Relaxed structures from a DFT study of these cases:
- the reaction Hf(NEtMe)4 → Hf(NEtMe)3* + NEtMe* (Hf(NEtMe)4 = tetrakis(ethylmethylamido)hafnium) on amorphous Al2O3 with 7.2 OH per nm²
- the reaction Hf(NEtMe)4 → HfC12H32N4(H)* (in which the surface's O-H bond parts, with what it took from the surface in brackets; Hf(NEtMe)4 = tetrakis(ethylmethylamido)hafnium) on amorphous Al2O3 with 7.2 OH per nm²
- tetrakis(ethylmethylamido)hafnium adsorbed on amorphous Al2O3 with 7.2 OH per nm²
- the reaction O-H* + Hf(NEtMe)4 → O-Hf(NEtMe)3* + HNEtMe (Hf(NEtMe)4 = tetrakis(ethylmethylamido)hafnium) on amorphous Al2O3 with 7.2 OH per nm²

They can include metastable forms and reference structures, such as a clean host or a free molecule. Learned potentials proposed many of the starting structures, and made any amorphous part.

A slab (Al72C12H60HfN4O122), relaxed in r2SCAN+rVV10 with the first 104 atoms held:
271
Lattice="14.9465 0 0 -0.4733 14.8365 0 0 0 35" pbc="T T F"
H 10.179 3.767 6
H 2.469 11.185 6
H 1.038 0.044 6.198
H 8.275 7.462 6.198
H 3.041 3.541 6.731
H 10.277 10.959 6.731
O 0.355 0.411 6.761
O 10.582 3.503 6.828
O 7.592 7.829 6.761
O 2.872 10.921 6.828
H 12.92 3.476 7.071
H 5.21 10.894 7.071
O 3.419 3.941 7.52
O 10.655 11.36 7.52
H 5.532 0.909 7.611
H 12.769 8.327 7.611
O 12.959 4.206 7.703
H 6.51 6.627 7.696
O 5.249 11.624 7.703
H 13.746 14.045 7.696
O 0.908 3.279 7.923
O 9.609 5.759 7.856
O 8.144 10.697 7.923
O 1.899 13.177 7.856
O 2.869 1.349 8.008
O 5.553 1.782 8.013
O 10.106 8.767 8.008
O 12.79 9.2 8.013
O 9.796 0.95 8.106
Al 0.861 1.464 8.097
Al 9.611 2.621 8.104
O 7.967 3.343 8.13
Al 11.228 4.802 8.081
O 2.086 8.368 8.106
Al 8.097 8.882 8.097
Al 1.901 10.039 8.104
O 0.257 10.761 8.13
Al 3.518 12.22 8.081
O 6.422 5.827 8.281
O 13.659 13.245 8.281
Al 8.092 5.105 8.485
Al 0.382 12.523 8.485
Al 4.02 2.601 8.626
O 11.853 6.381 8.639
Al 11.257 10.019 8.626
O 4.143 13.8 8.639
O 14.058 1.818 8.656
O 6.348 9.236 8.656
Al 2.06 4.405 8.78
Al 10.14 7.227 8.85
Al 9.296 11.824 8.78
Al 2.43 14.646 8.85
Al 14.329 3.702 8.858
Al 6.62 11.12 8.858
O 3.364 5.818 9.201
O 10.6 13.236 9.201
Al 6.812 2.434 9.336
O 10.482 3.667 9.326
Al 14.048 9.853 9.336
O 2.772 11.086 9.326
Al 10.332 0.011 9.432
O 1.192 0.202 9.424
Al 2.622 7.429 9.432
O 8.428 7.62 9.424
O 5.396 3.583 9.509
O 0.506 5.039 9.528
Al 5.085 5.312 9.5
O 12.633 11.001 9.509
O 7.743 12.458 9.528
Al 12.322 12.73 9.5
O 2.82 3.28 9.972
O 10.057 10.698 9.972
Al 12.64 7.015 10.114
Al 4.93 14.433 10.114
O 6.635 0.832 10.174
Al 13.199 1.684 10.16
O 8.344 5.219 10.245
O 13.872 8.251 10.174
Al 5.489 9.102 10.16
O 0.634 12.638 10.245
O 11.574 0.961 10.329
O 3.864 8.38 10.329
O 13.266 3.426 10.36
O 5.556 10.844 10.36
O 3.74 0.205 10.503
O 10.977 7.623 10.503
O 8.234 2.634 10.619
O 0.524 10.052 10.619
Al 7.493 6.852 10.739
O 1.411 7.275 10.674
Al -0.216 14.27 10.739
O 8.648 14.694 10.674
Al 9.451 3.925 10.782
Al 1.741 11.344 10.782
O 5.783 6.028 10.955
O 13.02 13.446 10.955
O 13.334 5.786 11.122
O 5.624 13.205 11.122
Al 0.322 5.853 11.183
Al 7.559 13.271 11.183
O 14.385 0.993 11.252
O 6.675 8.411 11.252
Al 7.978 1.094 11.604
Al 0.268 8.512 11.604
Al 2.67 3.557 11.639
Al 12.485 4.35 11.685
Al 9.901 10.929 11.65
Al 4.801 11.741 11.701
O 10.701 4.514 11.932
O 2.992 11.884 11.954
Al 2.941 0.413 12.087
Al 11.006 0.872 12.054
Al 10.172 7.78 12.089
Al 3.339 8.345 12.084
O 1.128 4.37 12.193
O 8.606 6.933 12.211
O 8.372 11.778 12.193
O 0.904 14.351 12.222
O 4.006 4.336 12.509
O 11.239 11.729 12.501
O 9.563 1.726 12.575
O 12.345 1.968 12.601
O 2.797 2.101 12.565
O 0.131 6.903 12.642
O 1.83 9.115 12.568
O 4.644 9.482 12.646
O 10.092 9.465 12.572
O 7.392 14.343 12.62
Al 5.18 5.758 12.682
O 13.852 9.094 12.739
Al 12.41 13.144 12.694
O 6.658 1.711 12.783
Al 13.953 1.206 12.898
Al 6.237 8.676 12.895
O 3.706 6.92 13.061
O 10.951 14.318 13.059
O 11.368 7.071 13.211
O 3.68 14.642 13.178
O 6.649 4.787 13.338
O 13.886 12.167 13.3
O 12.729 4.482 13.474
O 6.201 7.077 13.506
O 4.984 11.961 13.508
O 13.457 14.465 13.554
Al 7.796 6.315 13.71
Al 12.663 8.167 13.743
Al 0.103 13.684 13.711
Al 5.436 0.806 13.786
Al 6.677 3.129 13.849
Al 0.695 3.786 13.841
Al 13.868 10.508 13.81
Al 3.125 12.268 13.81
Al 11.015 5.115 13.878
Al 7.925 11.27 13.882
O 14.42 2.528 13.964
O 6.761 9.954 13.953
Al 3.677 3.432 14.056
Al 10.917 10.853 14.067
Al 12.48 2.822 14.196
Al 9.528 2.136 14.317
Al 0.315 6.867 14.344
Al 1.766 9.467 14.312
O 1.395 12.566 14.346
Al 7.596 14.33 14.33
O 9.166 5.274 14.353
O 5.077 2.47 14.507
O 12.286 9.825 14.473
Al 4.853 10.228 14.465
O 3.084 10.583 14.534
O 10.822 3.311 14.568
H 8.795 4.36 14.633
H 0.965 11.651 14.653
O 8.111 2.981 14.809
O 2.06 3.054 14.782
O 0.352 10.34 14.782
O 9.3 10.535 14.786
O 7.358 12.646 14.797
O 1.308 0.016 14.947
O 9.513 0.392 14.868
O 3.923 5.078 14.92
O 0.426 5.186 14.881
Al 3.497 6.989 14.932
O 8.426 7.522 14.935
O 1.778 7.756 14.881
O 11.278 12.494 14.886
Al 10.767 14.454 14.921
O 5.924 14.651 14.92
O 13.66 7.328 14.981
Al 5.462 12.872 15.083
O 12.283 1.207 15.151
O 4.615 8.531 15.159
O 3.674 13.172 15.328
O 11.276 5.928 15.55
Al 1.561 1.599 15.665
H 14.765 5.037 15.709
Al 8.748 9.084 15.718
H 4.011 5.022 15.888
Al 9.625 6.546 15.949
H 5.136 8.34 15.95
O 5.4 11.24 15.936
H 11.304 12.469 15.859
Al 2.144 13.893 15.866
H 12.478 1.322 16.129
Al 12.777 6.446 16.299
H 6.2 10.832 16.344
O 3.037 0.838 16.378
O 10.073 8.248 16.564
H 13.44 9.379 16.632
O 10.765 14.051 16.646
H 14.418 1.482 16.667
O 0.235 2.08 16.724
O 3.626 6.683 16.683
O 13.724 5.043 16.788
O 7.471 9.68 16.754
H 11.057 8.26 16.964
H 3.612 1.13 17.084
H 10.708 1.78 17.209
H 11.275 3.441 17.206
H 8.693 4.788 17.229
H 10.157 14.508 17.225
O 8.909 5.719 17.278
H 3.328 7.355 17.296
O 1.448 13.23 17.287
N 12.415 7.796 17.533
H 0.292 7.875 17.452
C 13.349 8.929 17.62
H 1.646 12.336 17.56
H 7.499 9.412 17.673
C 11.344 2.495 17.754
N 12.731 2.029 17.853
Hf 14.196 3.624 18.122
C -0.205 8.577 18.129
H 3.173 3.209 18.207
H 2.369 5.516 18.209
H 0.416 9.474 18.182
H 12.905 9.69 18.277
H 14.188 14.807 18.307
H 2.015 1.902 18.536
H 12.189 0.125 18.603
H 10.881 2.634 18.737
N 1.212 3.801 18.651
H 0.69 5.838 18.654
H 11.13 6.669 18.762
C 12.806 0.984 18.889
C 2.324 2.903 18.851
C 1.555 5.199 18.871
C 11.962 7.37 18.862
H -0.233 8.128 19.124
C 14.218 0.488 19.16
H 11.509 4.561 19.354
H 11.591 8.233 19.43
H 14.896 1.301 19.454
H 12.748 6.885 19.451
H 12.391 1.383 19.829
H 1.84 5.419 19.908
N 13.494 4.182 19.977
H 13.731 14.623 19.995
C 2.825 2.81 20.292
C 12.082 4.381 20.264
H 3.652 2.1 20.363
H 3.182 3.772 20.661
H 11.62 3.528 20.777
H 11.938 5.26 20.909
H 2.024 2.465 20.951
H 0.38 4.271 20.959
C 14.268 4.251 21.211
H 14.255 2.139 21.694
H 14.039 5.197 21.73
C 14.022 3.092 22.175
H 12.987 3.054 22.516
H 14.657 3.191 23.059

A slab (Al72C9H51HfN3O122), relaxed in r2SCAN+rVV10 with the first 104 atoms held:
258
Lattice="14.9465 0 0 -0.4733 14.8365 0 0 0 35" pbc="T T F"
H 10.179 3.767 6
H 2.469 11.185 6
H 1.038 0.044 6.198
H 8.275 7.462 6.198
H 3.041 3.541 6.731
H 10.277 10.959 6.731
O 0.355 0.411 6.761
O 10.582 3.503 6.828
O 7.592 7.829 6.761
O 2.872 10.921 6.828
H 12.92 3.476 7.071
H 5.21 10.894 7.071
O 3.419 3.941 7.52
O 10.655 11.36 7.52
H 5.532 0.909 7.611
H 12.769 8.327 7.611
O 12.959 4.206 7.703
H 6.51 6.627 7.696
O 5.249 11.624 7.703
H 13.746 14.045 7.696
O 0.908 3.279 7.923
O 9.609 5.759 7.856
O 8.144 10.697 7.923
O 1.899 13.177 7.856
O 2.869 1.349 8.008
O 5.553 1.782 8.013
O 10.106 8.767 8.008
O 12.79 9.2 8.013
O 9.796 0.95 8.106
Al 0.861 1.464 8.097
Al 9.611 2.621 8.104
O 7.967 3.343 8.13
Al 11.228 4.802 8.081
O 2.086 8.368 8.106
Al 8.097 8.882 8.097
Al 1.901 10.039 8.104
O 0.257 10.761 8.13
Al 3.518 12.22 8.081
O 6.422 5.827 8.281
O 13.659 13.245 8.281
Al 8.092 5.105 8.485
Al 0.382 12.523 8.485
Al 4.02 2.601 8.626
O 11.853 6.381 8.639
Al 11.257 10.019 8.626
O 4.143 13.8 8.639
O 14.058 1.818 8.656
O 6.348 9.236 8.656
Al 2.06 4.405 8.78
Al 10.14 7.227 8.85
Al 9.296 11.824 8.78
Al 2.43 14.646 8.85
Al 14.329 3.702 8.858
Al 6.62 11.12 8.858
O 3.364 5.818 9.201
O 10.6 13.236 9.201
Al 6.812 2.434 9.336
O 10.482 3.667 9.326
Al 14.048 9.853 9.336
O 2.772 11.086 9.326
Al 10.332 0.011 9.432
O 1.192 0.202 9.424
Al 2.622 7.429 9.432
O 8.428 7.62 9.424
O 5.396 3.583 9.509
O 0.506 5.039 9.528
Al 5.085 5.312 9.5
O 12.633 11.001 9.509
O 7.743 12.458 9.528
Al 12.322 12.73 9.5
O 2.82 3.28 9.972
O 10.057 10.698 9.972
Al 12.64 7.015 10.114
Al 4.93 14.433 10.114
O 6.635 0.832 10.174
Al 13.199 1.684 10.16
O 8.344 5.219 10.245
O 13.872 8.251 10.174
Al 5.489 9.102 10.16
O 0.634 12.638 10.245
O 11.574 0.961 10.329
O 3.864 8.38 10.329
O 13.266 3.426 10.36
O 5.556 10.844 10.36
O 3.74 0.205 10.503
O 10.977 7.623 10.503
O 8.234 2.634 10.619
O 0.524 10.052 10.619
Al 7.493 6.852 10.739
O 1.411 7.275 10.674
Al -0.216 14.27 10.739
O 8.648 14.694 10.674
Al 9.451 3.925 10.782
Al 1.741 11.344 10.782
O 5.783 6.028 10.955
O 13.02 13.446 10.955
O 13.334 5.786 11.122
O 5.624 13.205 11.122
Al 0.322 5.853 11.183
Al 7.559 13.271 11.183
O 14.385 0.993 11.252
O 6.675 8.411 11.252
Al 7.978 1.094 11.604
Al 0.268 8.512 11.604
Al 2.659 3.555 11.644
Al 9.9 10.975 11.641
Al 12.513 4.324 11.704
Al 4.803 11.746 11.702
O 10.705 4.464 11.955
O 2.994 11.884 11.959
Al 2.933 0.417 12.085
Al 11.051 0.926 12.084
Al 10.18 7.834 12.089
Al 3.34 8.34 12.082
O 1.127 4.384 12.195
O 8.623 6.937 12.21
O 8.365 11.796 12.193
O 0.915 14.336 12.196
O 4.001 4.341 12.507
O 11.244 11.76 12.498
O 9.549 1.703 12.57
O 2.801 2.098 12.566
O 0.142 6.925 12.618
O 1.843 9.127 12.566
O 10.06 9.524 12.578
O 7.387 14.337 12.623
O 12.361 2.056 12.655
Al 5.185 5.752 12.692
O 4.654 9.465 12.663
Al 12.42 13.176 12.686
O 6.64 1.694 12.768
O 13.89 9.12 12.782
Al 13.953 1.25 12.898
Al 6.249 8.659 12.897
O 3.721 6.924 13.065
O 10.961 14.346 13.068
O 11.386 7.205 13.18
O 3.647 14.625 13.206
O 6.652 4.772 13.317
O 13.894 12.197 13.315
O 12.699 4.541 13.515
O 6.234 7.069 13.532
O 4.996 11.954 13.512
O 13.465 14.491 13.525
Al 7.824 6.294 13.709
Al 0.109 13.718 13.693
Al 5.425 0.793 13.786
Al 6.652 3.114 13.825
Al 10.841 4.864 13.813
Al 12.667 8.211 13.788
Al 13.89 10.542 13.83
Al 3.136 12.283 13.812
Al 0.692 3.84 13.879
Al 7.924 11.262 13.873
O 14.479 2.527 13.952
O 6.781 9.93 13.957
Al 10.911 10.852 14.043
Al 3.682 3.454 14.064
Al 9.486 2.059 14.313
O 9.113 5.168 14.346
Al 0.339 6.879 14.322
Al 1.775 9.483 14.306
Al 7.586 14.299 14.328
O 1.409 12.618 14.39
O 5.067 2.461 14.49
Al 12.567 2.802 14.466
O 10.803 3.174 14.538
O 12.308 9.881 14.5
Al 4.852 10.212 14.452
O 3.09 10.601 14.537
H 8.689 4.255 14.66
H 0.981 11.68 14.684
O 8.081 2.937 14.797
O 2.072 3.134 14.792
O 0.114 5.207 14.804
O 0.386 10.393 14.796
O 9.296 10.542 14.79
O 7.352 12.622 14.81
O 1.324 0.094 14.855
O 9.508 0.338 14.883
O 4.002 5.109 14.91
Al 3.5 6.988 14.935
O 13.629 7.222 14.924
O 8.571 7.47 14.92
O 1.779 7.766 14.875
O 11.207 12.501 14.902
Al 10.754 14.408 14.943
O 5.922 14.639 14.913
Al 13.168 5.439 15.099
Al 5.47 12.858 15.108
O 12.332 1.106 15.176
O 4.6 8.519 15.169
O 11.389 5.758 15.343
O 3.693 13.176 15.341
Al 1.564 1.651 15.691
Al 8.771 9.06 15.655
Al 2.194 14.046 15.734
O 13.119 3.801 15.946
H 4.105 5.03 15.875
Al 9.861 6.515 15.862
O 5.406 11.198 15.934
H 11.254 12.445 15.874
H 12.806 0.957 16.005
H 4.886 8.416 16.085
H 6.211 10.812 16.342
H 13.914 3.393 16.356
O 10.268 8.297 16.373
O 2.97 0.865 16.51
O 3.557 6.714 16.696
O 10.846 14.065 16.69
O 0.273 2.145 16.753
O 7.577 9.612 16.791
H 5.212 2.029 17.053
H 10.83 8.575 17.096
H 5.864 4.382 17.187
O 9.156 5.865 17.285
H 2.95 7.188 17.263
O 1.662 13.472 17.342
H 10.404 14.636 17.316
H 9.28 4.949 17.525
H 7.405 9.078 17.569
H 1.868 12.574 17.612
H 0.399 1.818 17.66
H 4.147 4.257 17.669
H 5.567 14.069 17.711
C 5.173 3.985 17.937
C 5.307 2.471 18.047
H 5.384 12.36 18.163
H 6.318 2.224 18.413
C 5.73 13.335 18.51
Hf 2.971 0.387 18.552
H 6.806 13.271 18.692
N 4.314 1.858 18.91
H 5.401 4.494 18.875
H -0.207 13.982 19.035
H 3.309 11.668 19.153
H 14.104 0.445 19.427
N 1.191 0.973 19.411
N 3.518 13.754 19.59
C 0.132 0.007 19.697
H 1.715 2.981 19.732
H -0.019 2.653 19.846
H 1.865 12.467 19.808
C 4.965 13.773 19.762
C 2.959 12.445 19.857
H 5.284 14.782 20.031
C 0.979 2.251 20.076
C 4.439 2.239 20.307
H 4.147 3.28 20.491
H 5.244 13.118 20.602
H 5.469 2.113 20.671
H 3.796 1.609 20.935
H 3.218 12.095 20.866
C -0.393 14.369 21.146
H 1.059 2.186 21.168
H 13.79 13.599 21.268
H 0.572 13.953 21.447
H 14.784 0.348 21.829

A slab (Al72C9H51HfN3O122), relaxed in r2SCAN+rVV10 with the first 104 atoms held:
258
Lattice="14.9465 0 0 -0.4733 14.8365 0 0 0 35" pbc="T T F"
H 10.179 3.767 6
H 2.469 11.185 6
H 1.038 0.044 6.198
H 8.275 7.462 6.198
H 3.041 3.541 6.731
H 10.277 10.959 6.731
O 0.355 0.411 6.761
O 10.582 3.503 6.828
O 7.592 7.829 6.761
O 2.872 10.921 6.828
H 12.92 3.476 7.071
H 5.21 10.894 7.071
O 3.419 3.941 7.52
O 10.655 11.36 7.52
H 5.532 0.909 7.611
H 12.769 8.327 7.611
O 12.959 4.206 7.703
H 6.51 6.627 7.696
O 5.249 11.624 7.703
H 13.746 14.045 7.696
O 0.908 3.279 7.923
O 9.609 5.759 7.856
O 8.144 10.697 7.923
O 1.899 13.177 7.856
O 2.869 1.349 8.008
O 5.553 1.782 8.013
O 10.106 8.767 8.008
O 12.79 9.2 8.013
O 9.796 0.95 8.106
Al 0.861 1.464 8.097
Al 9.611 2.621 8.104
O 7.967 3.343 8.13
Al 11.228 4.802 8.081
O 2.086 8.368 8.106
Al 8.097 8.882 8.097
Al 1.901 10.039 8.104
O 0.257 10.761 8.13
Al 3.518 12.22 8.081
O 6.422 5.827 8.281
O 13.659 13.245 8.281
Al 8.092 5.105 8.485
Al 0.382 12.523 8.485
Al 4.02 2.601 8.626
O 11.853 6.381 8.639
Al 11.257 10.019 8.626
O 4.143 13.8 8.639
O 14.058 1.818 8.656
O 6.348 9.236 8.656
Al 2.06 4.405 8.78
Al 10.14 7.227 8.85
Al 9.296 11.824 8.78
Al 2.43 14.646 8.85
Al 14.329 3.702 8.858
Al 6.62 11.12 8.858
O 3.364 5.818 9.201
O 10.6 13.236 9.201
Al 6.812 2.434 9.336
O 10.482 3.667 9.326
Al 14.048 9.853 9.336
O 2.772 11.086 9.326
Al 10.332 0.011 9.432
O 1.192 0.202 9.424
Al 2.622 7.429 9.432
O 8.428 7.62 9.424
O 5.396 3.583 9.509
O 0.506 5.039 9.528
Al 5.085 5.312 9.5
O 12.633 11.001 9.509
O 7.743 12.458 9.528
Al 12.322 12.73 9.5
O 2.82 3.28 9.972
O 10.057 10.698 9.972
Al 12.64 7.015 10.114
Al 4.93 14.433 10.114
O 6.635 0.832 10.174
Al 13.199 1.684 10.16
O 8.344 5.219 10.245
O 13.872 8.251 10.174
Al 5.489 9.102 10.16
O 0.634 12.638 10.245
O 11.574 0.961 10.329
O 3.864 8.38 10.329
O 13.266 3.426 10.36
O 5.556 10.844 10.36
O 3.74 0.205 10.503
O 10.977 7.623 10.503
O 8.234 2.634 10.619
O 0.524 10.052 10.619
Al 7.493 6.852 10.739
O 1.411 7.275 10.674
Al -0.216 14.27 10.739
O 8.648 14.694 10.674
Al 9.451 3.925 10.782
Al 1.741 11.344 10.782
O 5.783 6.028 10.955
O 13.02 13.446 10.955
O 13.334 5.786 11.122
O 5.624 13.205 11.122
Al 0.322 5.853 11.183
Al 7.559 13.271 11.183
O 14.385 0.993 11.252
O 6.675 8.411 11.252
Al 7.978 1.094 11.604
Al 0.268 8.512 11.604
Al 2.657 3.554 11.644
Al 9.901 10.976 11.641
Al 12.512 4.325 11.705
Al 4.803 11.745 11.703
O 10.705 4.464 11.956
O 2.995 11.885 11.959
Al 2.932 0.417 12.084
Al 11.051 0.927 12.084
Al 10.181 7.834 12.089
Al 3.34 8.34 12.082
O 1.125 4.383 12.193
O 8.623 6.937 12.21
O 8.364 11.796 12.193
O 0.914 14.336 12.198
O 3.998 4.343 12.504
O 11.244 11.761 12.499
O 9.549 1.703 12.57
O 2.799 2.098 12.565
O 0.142 6.925 12.619
O 1.843 9.128 12.565
O 10.06 9.524 12.579
O 7.387 14.337 12.623
O 12.361 2.056 12.656
Al 5.184 5.752 12.693
O 4.654 9.465 12.662
Al 12.42 13.176 12.687
O 6.639 1.693 12.766
O 13.89 9.121 12.782
Al 13.954 1.251 12.898
Al 6.249 8.659 12.897
O 3.72 6.926 13.065
O 10.961 14.346 13.067
O 11.386 7.205 13.18
O 3.644 14.624 13.207
O 6.653 4.772 13.314
O 13.893 12.198 13.318
O 12.698 4.54 13.516
O 6.234 7.069 13.533
O 4.997 11.953 13.513
O 13.465 14.492 13.526
Al 7.824 6.293 13.708
Al 0.108 13.72 13.696
Al 5.424 0.793 13.784
Al 6.653 3.114 13.821
Al 10.84 4.863 13.814
Al 12.667 8.213 13.788
Al 13.89 10.543 13.831
Al 3.137 12.285 13.813
Al 0.691 3.843 13.877
Al 7.924 11.263 13.873
O 14.48 2.526 13.956
O 6.783 9.929 13.958
Al 10.911 10.852 14.044
Al 3.683 3.457 14.061
Al 9.486 2.059 14.314
O 9.112 5.167 14.345
Al 0.339 6.881 14.323
Al 1.774 9.484 14.306
Al 7.585 14.299 14.328
O 1.41 12.621 14.392
O 5.068 2.463 14.484
Al 12.567 2.802 14.467
O 10.803 3.173 14.539
O 12.308 9.882 14.5
Al 4.851 10.213 14.452
O 3.09 10.602 14.536
H 8.688 4.254 14.659
H 0.983 11.685 14.686
O 8.08 2.936 14.796
O 2.073 3.142 14.788
O 0.112 5.209 14.804
O 0.385 10.392 14.797
O 9.296 10.543 14.79
O 7.352 12.623 14.812
O 1.323 0.096 14.861
O 9.507 0.339 14.884
O 4.014 5.112 14.905
Al 3.5 6.989 14.935
O 13.628 7.223 14.925
O 8.569 7.469 14.919
O 1.779 7.767 14.875
O 11.207 12.502 14.903
Al 10.753 14.408 14.943
O 5.921 14.639 14.911
Al 13.167 5.44 15.099
Al 5.471 12.857 15.112
O 12.331 1.105 15.178
O 4.6 8.52 15.169
O 11.388 5.758 15.344
O 3.695 13.175 15.342
Al 1.572 1.658 15.685
Al 8.769 9.06 15.653
Al 2.202 14.055 15.733
O 13.12 3.801 15.948
H 4.132 5.03 15.868
Al 9.861 6.516 15.862
O 5.406 11.197 15.935
H 11.252 12.446 15.875
H 12.799 0.958 16.01
H 4.901 8.414 16.08
H 6.21 10.809 16.34
H 13.916 3.397 16.358
O 10.267 8.298 16.371
O 2.999 0.885 16.478
O 3.555 6.707 16.695
O 10.839 14.065 16.69
O 0.293 2.151 16.763
O 7.573 9.608 16.789
H 5.272 2.07 16.964
H 6.017 4.387 17.094
H 10.831 8.578 17.091
O 9.154 5.864 17.284
H 2.967 7.202 17.264
H 10.392 14.638 17.312
O 1.693 13.505 17.356
H 9.286 4.949 17.527
H 7.407 9.078 17.57
H 1.899 12.607 17.626
H 5.706 14.078 17.619
H 0.418 1.82 17.667
H 4.326 4.343 17.672
C 5.349 4.014 17.876
C 5.413 2.493 17.961
H 5.601 12.382 18.154
H 6.423 2.197 18.294
Hf 3.075 0.428 18.519
C 5.901 13.388 18.451
H 6.978 13.382 18.635
N 4.417 1.91 18.841
H 5.656 4.496 18.806
H 3.484 11.712 19.021
H -0.015 13.965 19.251
N 1.332 1.008 19.449
N 3.67 13.793 19.507
H 1.788 3.051 19.606
H 14.284 0.397 19.706
C 5.117 13.852 19.681
H 2.06 12.461 19.773
C 3.155 12.462 19.762
C 0.354 0.014 19.887
H 5.881 0.042 19.911
H 0.085 2.662 19.881
C 1.115 2.316 20.052
C 4.56 2.31 20.231
H 4.282 3.357 20.401
H 5.409 13.237 20.545
H 5.594 2.179 20.585
H 3.473 12.093 20.747
H 3.919 1.697 20.876
H 1.285 2.324 21.136
C 0.012 14.441 21.352
H 14.243 13.652 21.595
H 1.02 14.067 21.552
H 0.295 0.441 22.024
